Relaxed structures: Y3PdZn3Si2

Films of Y3PdZn3Si2 with (10-10) faces were cut to different thicknesses. Each has the bulk's composition, and bare surfaces. Indices refer to the conventional cell of the ordered crystal (P-62m). The in-plane lattice was held at the bulk's, and all atoms relaxed.

Y3PdZn3Si2 (P-62m), relaxed in PBEsol:
{"group": "P-62m", "cell": {"a": 6.763, "c": 4.221}, "sites": [["Pd", "1a", 0, 0, 0], ["Si", "2d", "1/3", "2/3", 0.5], ["Y", "3f", 0, 0.416, 0], ["Zn", "3g", 0, 0.7595, 0.5]]}

Y3PdZn3Si2 (P-62m), relaxed in r2SCAN+SOC:
{"group": "P-62m", "cell": {"a": 6.864, "c": 4.228}, "sites": [["Pd", "1a", 0, 0, 0], ["Si", "2d", "1/3", "2/3", 0.5], ["Y", "3f", 0, 0.4151, 0], ["Zn", "3g", 0, 0.7591, 0.5]]}

The (10-10) surface of Y3PdZn3Si2 (P-62m), 5.9 Å film, relaxed in r2SCAN:
9
Lattice="6.8643 0 0 0 4.2287 0 0 0 17.8735" pbc="T T F"
Y 4.939 0 6.507
Si 6.773 2.114 6.926
Zn 2.533 2.114 7.58
Y 0.593 0 8.937
Pd 3.498 0 8.937
Zn 5.173 2.114 8.937
Zn 2.533 2.114 10.294
Si 6.773 2.114 10.947
Y 4.939 0 11.367

The (10-10) surface of Y3PdZn3Si2 (P-62m), 5.9 Å film, relaxed in PBEsol:
9
Lattice="6.7632 0 0 0 4.2202 0 0 0 17.8735" pbc="T T F"
Y 4.858 0 6.52
Si 6.68 2.11 6.939
Zn 2.495 2.11 7.598
Y 0.584 0 8.937
Pd 3.46 0 8.937
Zn 5.086 2.11 8.937
Zn 2.495 2.11 10.275
Si 6.68 2.11 10.935
Y 4.858 0 11.353

The (10-10) surface of Y3PdZn3Si2 (P-62m), 5.9 Å film, relaxed in r2SCAN+SOC:
9
Lattice="6.8639 0 0 0 4.2285 0 0 0 17.8735" pbc="T T F"
Y 4.938 0 6.507
Si 6.774 2.114 6.926
Zn 2.532 2.114 7.581
Y 0.592 0 8.937
Pd 3.498 0 8.937
Zn 5.172 2.114 8.937
Zn 2.532 2.114 10.293
Si 6.774 2.114 10.948
Y 4.938 0 11.367

The (10-10) surface of Y3PdZn3Si2 (P-62m), 11.7 Å film, relaxed in r2SCAN:
18
Lattice="6.8643 0 0 0 4.2287 0 0 0 23.7319" pbc="T T F"
Y 4.894 0 6.512
Si 6.758 2.114 6.902
Zn 2.506 2.114 7.653
Y 0.587 0 8.804
Pd 3.46 0 8.897
Zn 5.131 2.114 8.913
Zn 2.639 2.114 10.371
Si 0.024 2.114 10.884
Y 4.891 0 11.373
Y 1.458 0 12.359
Si 3.456 2.114 12.848
Zn 6.071 2.114 13.361
Pd 0.028 0 14.835
Zn 1.699 2.114 14.819
Y 4.02 0 14.928
Zn 5.938 2.114 16.079
Si 3.326 2.114 16.83
Y 1.462 0 17.22

The (10-10) surface of Y3PdZn3Si2 (P-62m), 11.7 Å film, relaxed in PBEsol:
18
Lattice="6.7632 0 0 0 4.2202 0 0 0 23.7319" pbc="T T F"
Y 4.801 0 6.566
Si 6.658 2.11 6.949
Zn 2.458 2.11 7.706
Y 0.572 0 8.839
Pd 3.415 0 8.948
Zn 5.05 2.11 8.951
Zn 2.613 2.11 10.393
Si 0.033 2.11 10.885
Y 4.835 0 11.394
Y 1.453 0 12.338
Si 3.415 2.11 12.847
Zn 5.994 2.11 13.339
Pd 0.033 0 14.784
Zn 1.668 2.11 14.781
Y 3.953 0 14.893
Zn 5.839 2.11 16.026
Si 3.277 2.11 16.783
Y 1.419 0 17.166

The (10-10) surface of Y3PdZn3Si2 (P-62m), 11.7 Å film, relaxed in r2SCAN+SOC:
18
Lattice="6.8639 0 0 0 4.2285 0 0 0 23.7319" pbc="T T F"
Y 4.893 0 6.512
Si 6.757 2.114 6.902
Zn 2.507 2.114 7.653
Y 0.588 0 8.804
Pd 3.46 0 8.898
Zn 5.131 2.114 8.914
Zn 2.639 2.114 10.371
Si 0.024 2.114 10.884
Y 4.891 0 11.374
Y 1.459 0 12.358
Si 3.456 2.114 12.848
Zn 6.071 2.114 13.361
Pd 0.028 0 14.834
Zn 1.699 2.114 14.818
Y 4.019 0 14.928
Zn 5.939 2.114 16.079
Si 3.325 2.114 16.83
Y 1.461 0 17.22

The (10-10) surface of Y3PdZn3Si2 (P-62m), 17.6 Å film, relaxed in r2SCAN:
27
Lattice="6.8643 0 0 0 4.2287 0 0 0 29.5904" pbc="T T F"
Y 4.888 0 6.466
Si 6.752 2.114 6.851
Zn 2.51 2.114 7.607
Y 0.582 0 8.757
Pd 3.454 0 8.86
Zn 5.126 2.114 8.867
Zn 2.627 2.114 10.328
Si 0.02 2.114 10.838
Y 4.892 0 11.332
Y 1.43 0 12.331
Si 3.441 2.114 12.813
Zn 6.047 2.114 13.361
Pd 0.011 0 14.795
Y 4.024 0 14.795
Zn 1.661 2.114 14.795
Zn 6.047 2.114 16.229
Si 3.441 2.114 16.777
Y 1.43 0 17.259
Y 4.892 0 18.258
Si 0.02 2.114 18.752
Zn 2.627 2.114 19.263
Pd 3.454 0 20.73
Zn 5.126 2.114 20.724
Y 0.582 0 20.833
Zn 2.51 2.114 21.983
Si 6.752 2.114 22.739
Y 4.888 0 23.125

The (10-10) surface of Y3PdZn3Si2 (P-62m), 17.6 Å film, relaxed in PBEsol:
27
Lattice="6.7632 0 0 0 4.2202 0 0 0 29.5904" pbc="T T F"
Y 4.794 0 6.566
Si 6.649 2.11 6.946
Zn 2.455 2.11 7.706
Y 0.565 0 8.84
Pd 3.405 0 8.951
Zn 5.039 2.11 8.951
Zn 2.597 2.11 10.392
Si 0.025 2.11 10.891
Y 4.832 0 11.391
Y 1.421 0 12.357
Si 3.399 2.11 12.845
Zn 5.969 2.11 13.384
Pd 0.017 0 14.795
Y 3.962 0 14.795
Zn 1.64 2.11 14.795
Zn 5.969 2.11 16.206
Si 3.399 2.11 16.746
Y 1.421 0 17.234
Y 4.832 0 18.199
Si 0.025 2.11 18.7
Zn 2.597 2.11 19.199
Pd 3.405 0 20.639
Zn 5.039 2.11 20.639
Y 0.565 0 20.75
Zn 2.455 2.11 21.885
Si 6.649 2.11 22.645
Y 4.794 0 23.025

The (10-10) surface of Y3PdZn3Si2 (P-62m), 17.6 Å film, relaxed in r2SCAN+SOC:
27
Lattice="6.8639 0 0 0 4.2285 0 0 0 29.5904" pbc="T T F"
Y 4.887 0 6.467
Si 6.75 2.114 6.853
Zn 2.51 2.114 7.607
Y 0.582 0 8.758
Pd 3.453 0 8.862
Zn 5.125 2.114 8.869
Zn 2.627 2.114 10.328
Si 0.02 2.114 10.839
Y 4.892 0 11.333
Y 1.431 0 12.331
Si 3.442 2.114 12.813
Zn 6.048 2.114 13.362
Pd 0.011 0 14.795
Y 4.024 0 14.795
Zn 1.66 2.114 14.795
Zn 6.048 2.114 16.229
Si 3.442 2.114 16.777
Y 1.431 0 17.26
Y 4.892 0 18.257
Si 0.02 2.114 18.751
Zn 2.627 2.114 19.262
Pd 3.453 0 20.729
Zn 5.125 2.114 20.721
Y 0.582 0 20.832
Zn 2.51 2.114 21.983
Si 6.75 2.114 22.737
Y 4.887 0 23.124
